Relaxed surfaces of Y2CaO (R-3m)

Miller indices refer to the conventional cell with roughly a = 3.6 Å, c = 25.2 Å. A slab's termination, or an adsorbate's site, needn't be the most stable one. Unless it was free, the lattice is the bulk crystal's, which may come from another functional.

A (0001) slab (2 Ca, 2 O and 4 Y atoms, net moment 0.1 μB), relaxed in r2SCAN with the first 3 atoms held:
8
Lattice="3.5662 0 0 -1.7831 3.0884 0 0 0 30.1001" pbc="T T F"
Ca 0 0 13.465
Y 0 2.059 16.635
O 1.783 1.029 17.957
Y 0 0 7.681
O 0 2.059 8.959
Y 1.783 1.029 10.299
Y 0 0 19.31
Ca 0 2.059 22.38
